Relaxed structures from a DFT study of these cases:
- the reaction Ni* + H(Me2amd)(g) → Ni(Me2amd)* + H* (on O) (Me2amd = N,N'-dimethylacetamidinate) at a top Ni atom (originally bonded to 5 O) on bare NiO(100)
- a top Ni atom (originally bonded to 5 O) carrying 1 Me2amd (the surface has 1 H on its O atoms; Me2amd = N,N'-dimethylacetamidinate) on bare NiO(100)

They can include metastable forms and reference structures, such as a clean host or a free molecule. Learned potentials proposed many of the starting structures, and made any amorphous part.

A slab (C4H10N2Ni80O80), relaxed in r2SCAN+rVV10 with the first 64 atoms held:
176
Lattice="11.7531 0 0 2.9383 11.7208 0 0 0 27.5" pbc="T T F"
O 0 0.001 6
O 2.938 0.001 6
O 5.876 0.001 6
O 8.815 0.001 6
Ni 1.469 1.471 6.013
Ni 4.407 1.471 6.012
Ni 7.346 1.471 6.012
Ni 10.284 1.471 6.012
O 2.938 2.932 6
O 5.876 2.932 6
O 8.815 2.932 6
O 11.753 2.932 6
Ni 1.469 4.401 6.013
Ni 4.407 4.401 6.013
Ni 7.346 4.401 6.013
Ni 10.284 4.401 6.013
O 2.938 5.862 6
O 5.876 5.862 6
O 8.815 5.862 6
O 11.753 5.862 6
Ni 4.407 7.331 6.013
Ni 7.346 7.331 6.013
Ni 10.284 7.331 6.013
Ni 13.222 7.331 6.013
O 2.938 8.792 6
O 5.877 8.792 6
O 8.815 8.792 6
O 11.753 8.792 6
Ni 4.407 10.261 6.013
Ni 7.346 10.261 6.013
Ni 10.284 10.261 6.013
Ni 13.222 10.261 6.013
Ni 2.938 2.915 8.049
Ni 5.877 2.915 8.049
Ni 8.815 2.915 8.049
Ni 11.753 2.915 8.049
Ni 2.938 5.845 8.049
Ni 5.877 5.845 8.049
Ni 8.815 5.845 8.049
Ni 11.753 5.845 8.049
Ni 2.938 8.775 8.049
Ni 5.877 8.775 8.049
Ni 8.815 8.775 8.049
Ni 11.753 8.775 8.049
Ni 2.938 11.705 8.049
Ni 5.876 11.705 8.049
Ni 8.815 11.705 8.049
Ni 11.753 11.705 8.049
O 1.469 1.448 8.062
O 4.407 1.448 8.061
O 7.346 1.448 8.061
O 10.284 1.448 8.062
O 1.469 4.378 8.062
O 4.407 4.378 8.062
O 7.346 4.378 8.062
O 10.284 4.378 8.062
O 4.407 7.308 8.062
O 7.346 7.308 8.062
O 10.284 7.308 8.062
O 13.222 7.308 8.062
O 4.407 10.238 8.062
O 7.346 10.238 8.062
O 10.284 10.238 8.062
O 13.222 10.238 8.062
Ni 1.47 1.442 10.129
Ni 4.406 1.443 10.131
Ni 7.345 1.442 10.129
Ni 10.284 1.439 10.127
O 2.937 2.91 10.134
O 5.873 2.906 10.132
O 8.816 2.904 10.125
O 11.754 2.909 10.13
Ni 1.469 4.371 10.131
Ni 4.41 4.369 10.142
Ni 7.345 4.371 10.126
Ni 10.284 4.373 10.127
O 2.939 5.837 10.145
O 5.872 5.837 10.126
O 8.818 5.837 10.125
O 11.759 5.84 10.133
Ni 4.408 7.304 10.145
Ni 7.345 7.303 10.126
Ni 10.284 7.303 10.128
Ni 13.224 7.302 10.138
O 2.936 8.761 10.139
O 5.873 8.767 10.133
O 8.817 8.769 10.126
O 11.755 8.765 10.132
Ni 4.406 10.23 10.132
Ni 7.344 10.232 10.129
Ni 10.283 10.233 10.128
Ni 13.225 10.23 10.131
O 2.939 11.696 10.128
O 5.876 11.699 10.13
O 8.814 11.697 10.128
O 11.753 11.696 10.127
O 1.463 1.436 12.194
O 4.407 1.436 12.199
O 7.348 1.432 12.194
O 10.284 1.431 12.193
Ni 2.942 2.903 12.223
Ni 5.876 2.902 12.216
Ni 8.815 2.894 12.206
Ni 11.747 2.892 12.201
O 1.477 4.384 12.206
O 4.397 4.365 12.241
O 7.357 4.355 12.181
O 10.285 4.363 12.193
Ni 2.957 5.818 12.203
Ni 5.878 5.829 12.202
Ni 8.813 5.83 12.203
Ni 11.748 5.832 12.216
O 7.358 7.306 12.182
O 10.286 7.301 12.194
O 13.236 7.275 12.228
Ni 2.942 8.75 12.236
Ni 5.871 8.753 12.215
Ni 8.813 8.766 12.207
Ni 11.75 8.762 12.206
O 4.405 10.228 12.2
O 7.344 10.233 12.191
O 10.284 10.228 12.195
O 13.217 10.224 12.197
Ni 2.937 11.685 12.209
Ni 5.875 11.69 12.21
Ni 8.813 11.693 12.209
Ni 11.751 11.688 12.208
O 4.389 7.28 12.252
Ni 1.468 1.404 14.242
Ni 4.406 1.422 14.245
Ni 7.347 1.412 14.245
Ni 10.274 1.406 14.244
Ni 1.383 4.281 14.234
Ni 7.358 4.343 14.231
Ni 10.259 4.344 14.243
O 5.954 5.811 14.185
Ni 7.352 7.279 14.23
Ni 10.259 7.279 14.242
O 5.908 8.78 14.238
Ni 4.408 10.206 14.246
Ni 7.349 10.215 14.241
Ni 10.272 10.217 14.245
Ni 13.22 10.221 14.247
O 2.91 2.875 14.254
O 5.904 2.857 14.255
O 8.818 2.877 14.26
O 11.725 2.865 14.253
O 8.817 5.815 14.252
O 11.713 5.814 14.266
Ni 13.143 7.349 14.275
O 2.913 8.773 14.272
O 8.815 8.752 14.26
O 11.726 8.765 14.258
O 2.939 11.678 14.262
O 5.877 11.68 14.261
O 8.811 11.679 14.261
O 11.75 11.675 14.262
Ni 4.498 4.344 14.383
O 2.733 5.835 14.429
Ni 4.472 7.305 14.41
H 3.032 5.618 15.346
N 4.307 4.745 16.369
N 4.555 7.053 16.384
H 3.694 2.779 16.564
H 4.319 9.1 16.58
C 4.637 5.885 17.002
C 4.256 3.514 17.144
C 4.776 8.275 17.133
H 5.252 3.092 17.336
H 5.841 8.518 17.252
H 3.744 3.63 18.105
H 4.312 8.261 18.124
C 5.075 5.828 18.447
H 5.586 4.893 18.66
H 5.747 6.65 18.684
H 4.218 5.896 19.124

A slab (C4H10N2Ni80O80), relaxed in r2SCAN+rVV10 with the first 64 atoms held:
176
Lattice="11.7531 0 0 2.9383 11.7208 0 0 0 27.5" pbc="T T F"
O 0 0.001 6
O 2.938 0.001 6
O 5.876 0.001 6
O 8.815 0.001 6
Ni 1.469 1.471 6.013
Ni 4.407 1.471 6.012
Ni 7.346 1.471 6.012
Ni 10.284 1.471 6.012
O 2.938 2.932 6
O 5.876 2.932 6
O 8.815 2.932 6
O 11.753 2.932 6
Ni 1.469 4.401 6.013
Ni 4.407 4.401 6.013
Ni 7.346 4.401 6.013
Ni 10.284 4.401 6.013
O 2.938 5.862 6
O 5.876 5.862 6
O 8.815 5.862 6
O 11.753 5.862 6
Ni 4.407 7.331 6.013
Ni 7.346 7.331 6.013
Ni 10.284 7.331 6.013
Ni 13.222 7.331 6.013
O 2.938 8.792 6
O 5.877 8.792 6
O 8.815 8.792 6
O 11.753 8.792 6
Ni 4.407 10.261 6.013
Ni 7.346 10.261 6.013
Ni 10.284 10.261 6.013
Ni 13.222 10.261 6.013
Ni 2.938 2.915 8.049
Ni 5.877 2.915 8.049
Ni 8.815 2.915 8.049
Ni 11.753 2.915 8.049
Ni 2.938 5.845 8.049
Ni 5.877 5.845 8.049
Ni 8.815 5.845 8.049
Ni 11.753 5.845 8.049
Ni 2.938 8.775 8.049
Ni 5.877 8.775 8.049
Ni 8.815 8.775 8.049
Ni 11.753 8.775 8.049
Ni 2.938 11.705 8.049
Ni 5.876 11.705 8.049
Ni 8.815 11.705 8.049
Ni 11.753 11.705 8.049
O 1.469 1.448 8.062
O 4.407 1.448 8.061
O 7.346 1.448 8.061
O 10.284 1.448 8.062
O 1.469 4.378 8.062
O 4.407 4.378 8.062
O 7.346 4.378 8.062
O 10.284 4.378 8.062
O 4.407 7.308 8.062
O 7.346 7.308 8.062
O 10.284 7.308 8.062
O 13.222 7.308 8.062
O 4.407 10.238 8.062
O 7.346 10.238 8.062
O 10.284 10.238 8.062
O 13.222 10.238 8.062
Ni 1.469 1.438 10.131
Ni 4.406 1.439 10.131
Ni 7.344 1.442 10.129
Ni 10.287 1.44 10.13
O 2.943 2.91 10.135
O 5.877 2.913 10.136
O 8.81 2.911 10.135
O 11.753 2.907 10.129
Ni 1.47 4.373 10.131
Ni 4.404 4.37 10.131
Ni 7.346 4.37 10.133
Ni 10.285 4.37 10.129
O 2.944 5.835 10.136
O 5.877 5.836 10.133
O 8.81 5.833 10.133
O 11.75 5.833 10.128
Ni 4.404 7.307 10.142
Ni 7.347 7.305 10.127
Ni 10.285 7.3 10.128
Ni 13.223 7.3 10.129
O 2.939 8.763 10.128
O 5.878 8.761 10.131
O 8.814 8.763 10.129
O 11.751 8.766 10.126
Ni 4.408 10.233 10.143
Ni 7.343 10.233 10.129
Ni 10.285 10.233 10.126
Ni 13.223 10.233 10.127
O 2.938 11.699 10.131
O 5.878 11.699 10.132
O 8.816 11.699 10.129
O 11.75 11.701 10.127
O 1.472 1.438 12.196
O 4.41 1.442 12.196
O 7.346 1.444 12.2
O 10.281 1.44 12.192
Ni 2.937 2.894 12.208
Ni 5.877 2.895 12.22
Ni 8.817 2.896 12.209
Ni 11.756 2.893 12.211
O 1.472 4.36 12.194
O 4.436 4.386 12.223
O 7.317 4.393 12.232
O 10.279 4.362 12.2
Ni 2.942 5.839 12.229
Ni 5.864 5.843 12.168
Ni 8.818 5.824 12.219
Ni 11.754 5.824 12.208
O 7.337 7.262 12.206
O 10.28 7.291 12.194
O 13.21 7.286 12.185
Ni 2.942 8.763 12.202
Ni 5.867 8.762 12.217
Ni 8.818 8.762 12.199
Ni 11.754 8.759 12.205
O 4.407 10.222 12.219
O 7.36 10.228 12.187
O 10.283 10.228 12.19
O 13.209 10.234 12.182
Ni 2.948 11.675 12.223
Ni 5.868 11.674 12.224
Ni 8.815 11.69 12.208
Ni 11.754 11.691 12.206
O 4.425 7.267 12.25
Ni 1.467 1.39 14.243
Ni 4.407 1.396 14.246
Ni 7.347 1.395 14.248
Ni 10.294 1.403 14.243
Ni 1.461 4.341 14.245
Ni 10.304 4.34 14.249
Ni 7.412 7.332 14.239
Ni 10.301 7.275 14.243
Ni 13.215 7.276 14.237
O 5.967 8.727 14.204
O 2.837 8.756 14.18
O 8.843 8.752 14.245
Ni 7.342 10.214 14.24
Ni 10.292 10.207 14.24
Ni 13.219 10.215 14.238
O 2.931 2.871 14.255
O 5.877 2.88 14.276
O 8.831 2.871 14.259
O 11.758 2.882 14.261
Ni 4.357 4.289 14.251
Ni 7.409 4.277 14.271
O 2.929 5.779 14.256
O 8.818 5.811 14.275
O 11.75 5.811 14.26
O 11.74 8.745 14.252
O 5.899 11.694 14.252
O 8.824 11.672 14.259
O 11.747 11.678 14.258
O 14.671 11.696 14.251
Ni 4.33 7.425 14.434
Ni 4.408 10.163 14.439
O 5.942 5.739 14.58
H 5.842 5.917 15.528
N 4.358 7.592 16.414
N 4.431 9.923 16.406
H 1.323 0.265 16.5
H 3.786 5.601 16.52
C 4.427 8.767 17.052
C 4.1 6.397 17.201
C 4.494 11.154 17.169
H 5.491 11.35 17.59
H 4.975 6.036 17.765
H 3.283 6.516 17.923
H 3.767 11.195 17.988
C 4.491 8.778 18.565
H 5.131 9.582 18.92
H 4.871 7.841 18.962
H 3.497 8.942 18.993

A slab (C4H10N2Ni80O80), relaxed in r2SCAN+rVV10 with the first 64 atoms held:
176
Lattice="11.7531 0 0 2.9383 11.7208 0 0 0 27.5" pbc="T T F"
O 0 0.001 6
O 2.938 0.001 6
O 5.876 0.001 6
O 8.815 0.001 6
Ni 1.469 1.471 6.013
Ni 4.407 1.471 6.012
Ni 7.346 1.471 6.012
Ni 10.284 1.471 6.012
O 2.938 2.932 6
O 5.876 2.932 6
O 8.815 2.932 6
O 11.753 2.932 6
Ni 1.469 4.401 6.013
Ni 4.407 4.401 6.013
Ni 7.346 4.401 6.013
Ni 10.284 4.401 6.013
O 2.938 5.862 6
O 5.876 5.862 6
O 8.815 5.862 6
O 11.753 5.862 6
Ni 4.407 7.331 6.013
Ni 7.346 7.331 6.013
Ni 10.284 7.331 6.013
Ni 13.222 7.331 6.013
O 2.938 8.792 6
O 5.877 8.792 6
O 8.815 8.792 6
O 11.753 8.792 6
Ni 4.407 10.261 6.013
Ni 7.346 10.261 6.013
Ni 10.284 10.261 6.013
Ni 13.222 10.261 6.013
Ni 2.938 2.915 8.049
Ni 5.877 2.915 8.049
Ni 8.815 2.915 8.049
Ni 11.753 2.915 8.049
Ni 2.938 5.845 8.049
Ni 5.877 5.845 8.049
Ni 8.815 5.845 8.049
Ni 11.753 5.845 8.049
Ni 2.938 8.775 8.049
Ni 5.877 8.775 8.049
Ni 8.815 8.775 8.049
Ni 11.753 8.775 8.049
Ni 2.938 11.705 8.049
Ni 5.876 11.705 8.049
Ni 8.815 11.705 8.049
Ni 11.753 11.705 8.049
O 1.469 1.448 8.062
O 4.407 1.448 8.061
O 7.346 1.448 8.061
O 10.284 1.448 8.062
O 1.469 4.378 8.062
O 4.407 4.378 8.062
O 7.346 4.378 8.062
O 10.284 4.378 8.062
O 4.407 7.308 8.062
O 7.346 7.308 8.062
O 10.284 7.308 8.062
O 13.222 7.308 8.062
O 4.407 10.238 8.062
O 7.346 10.238 8.062
O 10.284 10.238 8.062
O 13.222 10.238 8.062
Ni 1.467 1.442 10.133
Ni 4.408 1.444 10.134
Ni 7.346 1.442 10.129
Ni 10.286 1.439 10.131
O 2.94 2.9 10.136
O 5.873 2.901 10.135
O 8.817 2.905 10.128
O 11.759 2.901 10.133
Ni 1.472 4.373 10.132
Ni 4.406 4.375 10.133
Ni 7.345 4.373 10.13
Ni 10.284 4.37 10.127
O 2.936 5.834 10.131
O 5.876 5.834 10.131
O 8.815 5.836 10.126
O 11.75 5.833 10.126
Ni 4.408 7.301 10.142
Ni 7.344 7.301 10.128
Ni 10.285 7.301 10.126
Ni 13.223 7.301 10.128
O 2.941 8.77 10.129
O 5.879 8.774 10.131
O 8.816 8.77 10.13
O 11.753 8.768 10.126
Ni 4.403 10.227 10.143
Ni 7.348 10.229 10.126
Ni 10.285 10.234 10.129
Ni 13.223 10.234 10.129
O 2.943 11.699 10.138
O 5.875 11.702 10.133
O 8.809 11.7 10.134
O 11.75 11.7 10.128
O 1.499 1.412 12.23
O 4.377 1.409 12.233
O 7.341 1.439 12.199
O 10.286 1.439 12.196
Ni 2.94 2.902 12.223
Ni 5.878 2.905 12.207
Ni 8.816 2.901 12.209
Ni 11.753 2.898 12.206
O 1.469 4.355 12.195
O 4.409 4.355 12.2
O 7.348 4.363 12.19
O 10.287 4.362 12.193
Ni 2.945 5.841 12.221
Ni 5.87 5.842 12.22
Ni 8.816 5.827 12.205
Ni 11.753 5.825 12.206
O 4.406 7.288 12.217
O 7.36 7.294 12.184
O 10.283 7.295 12.189
O 13.206 7.287 12.181
Ni 2.942 8.751 12.202
Ni 5.867 8.75 12.214
Ni 8.819 8.755 12.2
Ni 11.754 8.759 12.206
O 10.281 10.23 12.195
O 13.212 10.235 12.187
O 7.337 10.259 12.203
Ni 2.944 11.677 12.233
Ni 5.866 11.664 12.166
Ni 8.817 11.695 12.218
Ni 11.754 11.692 12.208
O 4.426 10.244 12.253
Ni 7.362 1.42 14.248
Ni 10.274 1.416 14.244
Ni 1.471 4.364 14.247
Ni 4.411 4.387 14.248
Ni 7.353 4.358 14.244
Ni 10.28 4.352 14.244
O 2.917 5.793 14.25
O 5.902 5.794 14.248
Ni 7.341 7.265 14.238
Ni 10.291 7.27 14.239
Ni 13.22 7.268 14.238
O 2.837 8.734 14.181
O 8.842 8.736 14.245
O 5.964 8.762 14.201
Ni 7.41 10.149 14.23
Ni 10.299 10.205 14.243
Ni 13.212 10.203 14.237
Ni 1.42 1.474 14.26
Ni 4.47 1.489 14.275
O 2.942 2.885 14.281
O 5.892 2.898 14.254
O 8.816 2.887 14.261
O 11.746 2.899 14.255
O 8.823 5.816 14.255
O 11.745 5.811 14.257
O 11.74 8.743 14.254
O 8.816 11.681 14.274
O 11.748 11.679 14.261
O 14.682 11.71 14.263
Ni 4.409 7.339 14.435
Ni 4.33 10.077 14.436
O 3.001 0.026 14.584
H 5.852 11.568 15.533
N 4.435 7.572 16.402
N 4.361 9.903 16.416
H 0.845 0.171 16.531
H 4.244 5.512 16.495
C 4.435 8.727 17.052
C 4.503 6.339 17.161
C 4.11 11.097 17.208
H 5.508 6.131 17.555
H 4.992 11.461 17.759
H 3.305 10.973 17.942
H 3.796 6.303 17.997
C 4.516 8.714 18.564
H 5.16 7.908 18.91
H 3.528 8.551 19.004
H 4.903 9.65 18.956

A slab (C4H10N2Ni80O80, net moment 2 μB), relaxed in r2SCAN+rVV10 with the first 64 atoms held:
176
Lattice="11.7531 0 0 2.9383 11.7208 0 0 0 27.5" pbc="T T F"
O 0 0.001 6
O 2.938 0.001 6
O 5.876 0.001 6
O 8.815 0.001 6
Ni 1.469 1.471 6.013
Ni 4.407 1.471 6.012
Ni 7.346 1.471 6.012
Ni 10.284 1.471 6.012
O 2.938 2.932 6
O 5.876 2.932 6
O 8.815 2.932 6
O 11.753 2.932 6
Ni 1.469 4.401 6.013
Ni 4.407 4.401 6.013
Ni 7.346 4.401 6.013
Ni 10.284 4.401 6.013
O 2.938 5.862 6
O 5.876 5.862 6
O 8.815 5.862 6
O 11.753 5.862 6
Ni 4.407 7.331 6.013
Ni 7.346 7.331 6.013
Ni 10.284 7.331 6.013
Ni 13.222 7.331 6.013
O 2.938 8.792 6
O 5.877 8.792 6
O 8.815 8.792 6
O 11.753 8.792 6
Ni 4.407 10.261 6.013
Ni 7.346 10.261 6.013
Ni 10.284 10.261 6.013
Ni 13.222 10.261 6.013
Ni 2.938 2.915 8.049
Ni 5.877 2.915 8.049
Ni 8.815 2.915 8.049
Ni 11.753 2.915 8.049
Ni 2.938 5.845 8.049
Ni 5.877 5.845 8.049
Ni 8.815 5.845 8.049
Ni 11.753 5.845 8.049
Ni 2.938 8.775 8.049
Ni 5.877 8.775 8.049
Ni 8.815 8.775 8.049
Ni 11.753 8.775 8.049
Ni 2.938 11.705 8.049
Ni 5.876 11.705 8.049
Ni 8.815 11.705 8.049
Ni 11.753 11.705 8.049
O 1.469 1.448 8.062
O 4.407 1.448 8.061
O 7.346 1.448 8.061
O 10.284 1.448 8.062
O 1.469 4.378 8.062
O 4.407 4.378 8.062
O 7.346 4.378 8.062
O 10.284 4.378 8.062
O 4.407 7.308 8.062
O 7.346 7.308 8.062
O 10.284 7.308 8.062
O 13.222 7.308 8.062
O 4.407 10.238 8.062
O 7.346 10.238 8.062
O 10.284 10.238 8.062
O 13.222 10.238 8.062
Ni 1.468 1.439 10.131
Ni 4.406 1.442 10.128
Ni 7.347 1.443 10.128
Ni 10.288 1.438 10.131
O 2.94 2.909 10.135
O 5.875 2.91 10.135
O 8.814 2.907 10.135
O 11.753 2.907 10.134
Ni 1.471 4.375 10.135
Ni 4.406 4.379 10.133
Ni 7.344 4.374 10.14
Ni 10.282 4.37 10.128
O 2.927 5.825 10.13
O 5.89 5.824 10.136
O 8.812 5.835 10.134
O 11.749 5.834 10.127
Ni 4.41 7.304 10.114
Ni 7.342 7.304 10.133
Ni 10.281 7.3 10.127
Ni 13.224 7.301 10.126
O 2.928 8.775 10.133
O 5.888 8.775 10.128
O 8.817 8.765 10.128
O 11.751 8.767 10.127
Ni 4.409 10.222 10.138
Ni 7.343 10.232 10.129
Ni 10.284 10.234 10.124
Ni 13.228 10.227 10.136
O 2.941 11.695 10.137
O 5.873 11.7 10.133
O 8.819 11.704 10.126
O 11.756 11.697 10.133
O 4.42 7.291 12.089
O 1.467 1.434 12.201
O 4.405 1.446 12.197
O 7.353 1.44 12.2
O 10.289 1.429 12.202
Ni 2.931 2.903 12.207
Ni 5.877 2.904 12.214
Ni 8.816 2.894 12.21
Ni 11.756 2.894 12.212
O 1.475 4.375 12.213
O 4.412 4.385 12.213
O 7.323 4.381 12.232
O 10.277 4.357 12.2
Ni 8.805 5.825 12.218
Ni 11.744 5.817 12.198
Ni 2.966 5.882 12.234
Ni 5.84 5.875 12.222
O 7.345 7.285 12.209
O 10.28 7.293 12.192
O 13.201 7.291 12.187
Ni 2.971 8.704 12.236
Ni 5.863 8.737 12.25
Ni 8.814 8.766 12.199
Ni 11.747 8.763 12.199
O 4.405 10.213 12.216
O 7.363 10.245 12.179
O 10.287 10.234 12.191
O 13.233 10.206 12.214
Ni 2.945 11.667 12.223
Ni 5.876 11.682 12.212
Ni 8.819 11.699 12.201
Ni 11.763 11.683 12.208
Ni 1.465 1.392 14.244
Ni 4.405 1.41 14.242
Ni 7.353 1.402 14.244
Ni 10.301 1.388 14.246
Ni 4.376 4.308 14.22
Ni 10.283 4.331 14.245
Ni 10.262 7.27 14.238
Ni 13.1 7.265 14.212
Ni 7.371 7.351 14.241
O 8.855 8.75 14.25
Ni 7.384 10.246 14.235
Ni 10.287 10.212 14.238
O 2.926 2.894 14.264
O 5.863 2.871 14.27
O 8.832 2.856 14.269
O 11.754 2.871 14.268
Ni 1.44 4.34 14.256
Ni 7.411 4.278 14.278
O 2.898 5.824 14.275
O 8.818 5.813 14.273
O 11.719 5.793 14.259
O 2.869 8.708 14.274
O 11.721 8.751 14.256
O 6.032 8.859 14.261
Ni 4.455 10.126 14.251
Ni 13.208 10.194 14.261
O 2.946 11.637 14.278
O 5.87 11.705 14.261
O 8.835 11.695 14.261
O 11.762 11.667 14.264
O 6.002 5.719 14.371
H 5.556 6.051 15.19
Ni 3.547 7.287 15.342
H 3.892 4.209 16.447
H 5.214 10.207 16.593
N 4.444 6.211 16.655
N 4.252 8.351 16.73
H 3.456 10.265 16.8
C 4.362 9.729 17.101
C 4.169 4.916 17.239
C 4.626 7.311 17.423
H 5.046 4.496 17.746
H 3.328 4.931 17.943
H 4.493 9.868 18.179
C 5.153 7.313 18.821
H 5.924 8.076 18.938
H 5.58 6.345 19.073
H 4.357 7.535 19.536

A slab (C4H10N2Ni80O80, net moment 2 μB), relaxed in r2SCAN+rVV10 with the first 64 atoms held:
176
Lattice="11.7531 0 0 2.9383 11.7208 0 0 0 27.5" pbc="T T F"
O 0 0.001 6
O 2.938 0.001 6
O 5.876 0.001 6
O 8.815 0.001 6
Ni 1.469 1.471 6.013
Ni 4.407 1.471 6.012
Ni 7.346 1.471 6.012
Ni 10.284 1.471 6.012
O 2.938 2.932 6
O 5.876 2.932 6
O 8.815 2.932 6
O 11.753 2.932 6
Ni 1.469 4.401 6.013
Ni 4.407 4.401 6.013
Ni 7.346 4.401 6.013
Ni 10.284 4.401 6.013
O 2.938 5.862 6
O 5.876 5.862 6
O 8.815 5.862 6
O 11.753 5.862 6
Ni 4.407 7.331 6.013
Ni 7.346 7.331 6.013
Ni 10.284 7.331 6.013
Ni 13.222 7.331 6.013
O 2.938 8.792 6
O 5.877 8.792 6
O 8.815 8.792 6
O 11.753 8.792 6
Ni 4.407 10.261 6.013
Ni 7.346 10.261 6.013
Ni 10.284 10.261 6.013
Ni 13.222 10.261 6.013
Ni 2.938 2.915 8.049
Ni 5.877 2.915 8.049
Ni 8.815 2.915 8.049
Ni 11.753 2.915 8.049
Ni 2.938 5.845 8.049
Ni 5.877 5.845 8.049
Ni 8.815 5.845 8.049
Ni 11.753 5.845 8.049
Ni 2.938 8.775 8.049
Ni 5.877 8.775 8.049
Ni 8.815 8.775 8.049
Ni 11.753 8.775 8.049
Ni 2.938 11.705 8.049
Ni 5.876 11.705 8.049
Ni 8.815 11.705 8.049
Ni 11.753 11.705 8.049
O 1.469 1.448 8.062
O 4.407 1.448 8.061
O 7.346 1.448 8.061
O 10.284 1.448 8.062
O 1.469 4.378 8.062
O 4.407 4.378 8.062
O 7.346 4.378 8.062
O 10.284 4.378 8.062
O 4.407 7.308 8.062
O 7.346 7.308 8.062
O 10.284 7.308 8.062
O 13.222 7.308 8.062
O 4.407 10.238 8.062
O 7.346 10.238 8.062
O 10.284 10.238 8.062
O 13.222 10.238 8.062
Ni 1.469 1.443 10.124
Ni 4.411 1.442 10.127
Ni 7.345 1.44 10.13
Ni 10.28 1.441 10.125
O 2.943 2.904 10.128
O 5.879 2.907 10.134
O 8.81 2.91 10.134
O 11.746 2.904 10.124
Ni 1.47 4.374 10.129
Ni 4.406 4.376 10.133
Ni 7.343 4.375 10.14
Ni 10.283 4.375 10.129
O 2.929 5.825 10.126
O 5.89 5.825 10.137
O 8.812 5.84 10.137
O 11.75 5.841 10.133
Ni 4.404 7.298 10.114
Ni 7.34 7.303 10.134
Ni 10.285 7.303 10.132
Ni 13.23 7.3 10.137
O 2.929 8.776 10.133
O 5.888 8.776 10.133
O 8.814 8.765 10.135
O 11.756 8.765 10.137
Ni 4.408 10.228 10.128
Ni 7.342 10.228 10.135
Ni 10.287 10.228 10.13
Ni 13.227 10.226 10.136
O 2.937 11.699 10.127
O 5.878 11.699 10.127
O 8.817 11.693 10.133
O 11.753 11.695 10.133
O 4.41 7.282 12.09
O 1.467 1.435 12.191
O 4.415 1.433 12.193
O 7.35 1.433 12.202
O 10.274 1.437 12.194
Ni 2.936 2.899 12.2
Ni 5.879 2.901 12.217
Ni 8.81 2.901 12.207
Ni 11.745 2.897 12.2
O 1.455 4.348 12.176
O 4.422 4.365 12.207
O 7.327 4.388 12.231
O 10.275 4.368 12.198
Ni 2.961 5.847 12.249
Ni 8.81 5.831 12.218
Ni 11.76 5.83 12.21
Ni 5.832 5.866 12.223
O 7.33 7.293 12.218
O 10.284 7.302 12.202
O 13.233 7.298 12.215
Ni 2.988 8.723 12.237
Ni 5.83 8.727 12.236
Ni 8.814 8.763 12.209
Ni 11.773 8.754 12.223
O 4.41 10.244 12.189
O 7.336 10.216 12.215
O 10.29 10.22 12.203
O 13.242 10.218 12.216
Ni 2.932 11.694 12.196
Ni 5.886 11.694 12.197
Ni 8.817 11.681 12.209
Ni 11.758 11.681 12.209
Ni 1.465 1.434 14.238
Ni 4.418 1.413 14.24
Ni 7.344 1.396 14.244
Ni 10.28 1.417 14.242
Ni 1.434 4.311 14.233
Ni 4.335 4.318 14.235
Ni 10.293 4.353 14.242
Ni 13.3 7.23 14.25
Ni 7.39 7.314 14.23
Ni 10.314 7.279 14.245
Ni 10.301 10.196 14.245
Ni 4.413 10.327 14.213
O 2.94 2.839 14.251
O 5.875 2.862 14.271
O 8.828 2.872 14.267
O 11.731 2.876 14.26
Ni 7.402 4.272 14.277
O 2.828 5.658 14.257
O 8.829 5.828 14.274
O 11.736 5.823 14.259
O 11.789 8.743 14.279
O 2.97 8.811 14.278
O 5.869 8.776 14.276
O 8.82 8.756 14.267
Ni 7.35 10.232 14.259
Ni 13.23 10.226 14.262
O 5.889 11.699 14.258
O 8.826 11.66 14.265
O 11.756 11.67 14.266
O 14.685 11.712 14.257
O 5.974 5.687 14.365
H 5.629 6.129 15.181
Ni 4.398 8.123 15.335
H 7.567 7.163 16.469
N 5.476 7.222 16.642
H 13.145 8.124 16.627
N 3.341 7.44 16.745
H 13.294 6.365 16.752
C 1.959 7.318 17.105
C 6.788 7.487 17.178
C 4.388 7.072 17.432
H 6.957 8.553 17.374
H 6.971 6.93 18.103
H 13.54 7.393 18.184
C 4.417 6.572 18.838
H 5.105 5.73 18.926
H 3.429 6.25 19.161
H 4.763 7.355 19.518
